Relaxed structures: Fm-3m HfN(100) on Fm-3m Co(100)

5 cells of HfN(100) on 8 of Co(100), with [031] along [001]; the film is strained by −1.9% and −1.9% in the plane and +0.8% along its normal. The learned potential PET-MAD placed the film on the substrate, for up to three pairs of terminations. DFT then relaxed up to 6 Å on each side of the interface, with the rest of the substrate held and the rest of the film rigid, and the same atoms of each slab alone.

The interface (56 Co, 30 Hf and 30 N atoms), relaxed in r2SCAN+rVV10:
116
Lattice="4.953 4.953 0 -4.953 4.953 0 0 0 38.4" pbc="T T F"
Co 0 0 6.911
Co -2.477 2.477 6.911
Co 0 2.477 6.911
Co 2.477 2.477 6.911
Co -2.477 4.953 6.911
Co 0 4.953 6.911
Co 2.477 4.953 6.911
Co 0 7.429 6.911
Co -1.238 1.238 8.662
Co 1.238 1.238 8.662
Co -3.715 3.715 8.662
Co -1.238 3.715 8.662
Co 1.238 3.715 8.662
Co 3.715 3.715 8.662
Co -1.238 6.191 8.662
Co 1.238 6.191 8.662
Co 0 0 10.413
Co -2.477 2.477 10.413
Co 0 2.477 10.413
Co 2.477 2.477 10.413
Co -2.477 4.953 10.413
Co 0 4.953 10.413
Co 2.477 4.953 10.413
Co 0 7.429 10.413
Co -1.238 1.238 12.164
Co 1.238 1.238 12.164
Co -3.715 3.715 12.164
Co -1.238 3.715 12.164
Co 1.238 3.715 12.164
Co 3.715 3.715 12.164
Co -1.238 6.191 12.164
Co 1.238 6.191 12.164
Co -0.015 2.503 13.927
Co -2.459 4.927 13.927
Co 4.927 4.937 13.927
Co 0.015 4.962 13.91
Co 2.469 4.967 13.91
Co -2.449 7.446 13.927
Co 0.009 7.416 13.909
Co 2.464 7.421 13.909
Co -3.713 6.191 15.49
Co 1.244 3.862 15.631
Co -1.088 6.187 15.633
Co 3.568 6.196 15.632
Co 1.233 8.52 15.63
Co -1.237 3.715 15.675
Co 3.715 3.715 15.676
Co 1.242 6.191 16.149
Co -0.094 0.237 17.197
Co 0.241 2.573 17.199
Co -2.711 4.854 17.198
Co -2.379 7.19 17.2
Co -2.061 2.357 17.741
Co 2.36 4.546 17.736
Co -0.402 5.072 17.737
Co 0.122 7.836 17.737
Hf 0.283 3.204 19.655
Hf -2.749 4.226 19.655
Hf 4.231 5.232 19.654
Hf 1.243 6.192 19.658
Hf -1.745 7.153 19.656
N -1.735 2.252 19.907
N 2.257 4.218 19.904
N -0.731 5.178 19.905
N 0.23 8.167 19.905
N -3.71 6.192 20.04
N 1.243 6.192 22.024
Hf -1.729 2.233 22.111
N 0.253 3.222 22.052
N -2.719 4.209 22.052
Hf 2.237 4.211 22.11
Hf -0.738 5.198 22.109
N 4.213 5.201 22.052
N -1.727 7.183 22.052
Hf 0.249 8.173 22.11
Hf -3.71 6.192 22.152
N -1.729 2.23 24.421
Hf 0.253 3.22 24.38
Hf -2.72 4.211 24.38
N 2.235 4.211 24.421
N -0.738 5.201 24.421
Hf 4.215 5.202 24.38
Hf 1.243 6.192 24.37
Hf -1.729 7.182 24.38
N 0.252 8.173 24.421
N -3.71 6.192 24.456
Hf -1.728 2.23 26.684
N 0.253 3.22 26.684
N -2.718 4.211 26.684
Hf 2.235 4.211 26.684
Hf -0.737 5.202 26.684
N 4.216 5.202 26.684
Hf -3.709 6.192 26.684
N 1.244 6.192 26.684
N -1.728 7.183 26.684
Hf 0.253 8.173 26.684
Hf 0.253 3.219 28.95
Hf -2.719 4.209 28.95
Hf 4.215 5.2 28.95
Hf 1.244 6.191 28.95
Hf -1.728 7.181 28.95
N -1.726 2.228 28.962
N 2.236 4.209 28.962
N -0.736 5.2 28.962
N -3.708 6.19 28.962
N 0.255 8.171 28.962
Hf -1.725 2.229 31.121
Hf 2.237 4.21 31.121
Hf -0.735 5.201 31.121
Hf -3.706 6.191 31.121
Hf 0.256 8.173 31.121
N 0.256 3.219 31.343
N -2.715 4.21 31.343
N 4.219 5.2 31.343
N 1.247 6.191 31.343
N -1.725 7.181 31.343

The strained slab of Fm-3m HfN(100) alone (30 Hf and 30 N atoms), relaxed in r2SCAN+rVV10:
60
Lattice="4.953 4.953 0 -4.953 4.953 0 0 0 25.6" pbc="T T F"
N 1.141 1.232 7.074
N -1.831 2.222 7.074
N 2.131 4.203 7.074
N -0.84 5.194 7.074
N 0.15 8.166 7.074
Hf 0.15 3.213 7.211
Hf -2.822 4.203 7.211
Hf 4.112 5.194 7.211
Hf 1.141 6.185 7.211
Hf -1.831 7.175 7.211
N 0.15 3.213 9.317
N -2.822 4.204 9.317
N 4.113 5.194 9.317
N 1.141 6.185 9.317
N -1.831 7.176 9.317
Hf 1.141 1.232 9.455
Hf -1.831 2.223 9.455
Hf 2.131 4.204 9.455
Hf -0.84 5.195 9.455
Hf 0.15 8.166 9.455
Hf 0.15 3.213 11.609
Hf -2.821 4.204 11.609
Hf 4.113 5.194 11.609
Hf 1.141 6.185 11.609
Hf -1.831 7.176 11.609
N 1.141 1.232 11.728
N -1.831 2.223 11.728
N 2.131 4.204 11.728
N -0.84 5.195 11.728
N 0.15 8.166 11.728
Hf 1.141 1.232 13.932
Hf -1.831 2.223 13.932
N 0.151 3.213 13.932
N -2.821 4.204 13.932
Hf 2.132 4.204 13.932
Hf -0.84 5.195 13.932
N 4.113 5.195 13.932
N 1.141 6.185 13.932
N -1.831 7.176 13.932
Hf 0.151 8.166 13.932
N 1.143 1.231 16.21
N -1.829 2.221 16.21
Hf 0.15 3.212 16.198
Hf -2.822 4.203 16.198
N 2.133 4.202 16.21
N -0.839 5.193 16.21
Hf 4.113 5.193 16.198
Hf 1.141 6.184 16.198
Hf -1.831 7.174 16.198
N 0.152 8.165 16.21
Hf 1.144 1.232 18.369
Hf -1.828 2.222 18.369
Hf 2.134 4.203 18.369
Hf -0.838 5.194 18.369
Hf 0.153 8.166 18.369
N 0.154 3.212 18.591
N -2.818 4.203 18.591
N 4.116 5.193 18.591
N 1.144 6.184 18.591
N -1.828 7.174 18.591
